Relaxed crystal structures

La2YSb2 (P4/mbm), relaxed in r2SCAN:
{"group": "P4/mbm", "cell": {"a": 8.48, "c": 4.44}, "sites": [["La", "4g", 0.1507, 0.6507, 0], ["Y", "2b", 0, 0, 0.5], ["Sb", "4h", 0.345, 0.845, 0.5]]}

La2YSb2 (P4/mbm), relaxed in PBEsol:
{"group": "P4/mbm", "cell": {"a": 8.322, "c": 4.376}, "sites": [["La", "4g", 0.1535, 0.6535, 0], ["Y", "2b", 0, 0, 0.5], ["Sb", "4h", 0.3494, 0.8494, 0.5]]}

La2YSb2 (Pnma), relaxed in PBEsol:
{"group": "Pnma", "cell": {"a": 11.848, "b": 4.458, "c": 12.134}, "sites": [["La", "4c", 0.0613, 0.25, 0.8793], ["La", "4c", 0.8856, 0.25, 0.563], ["Y", "4c", 0.2199, 0.25, 0.2002], ["Sb", "4c", 0.9827, 0.25, 0.3043], ["Sb", "4c", 0.304, 0.25, 0.524]]}
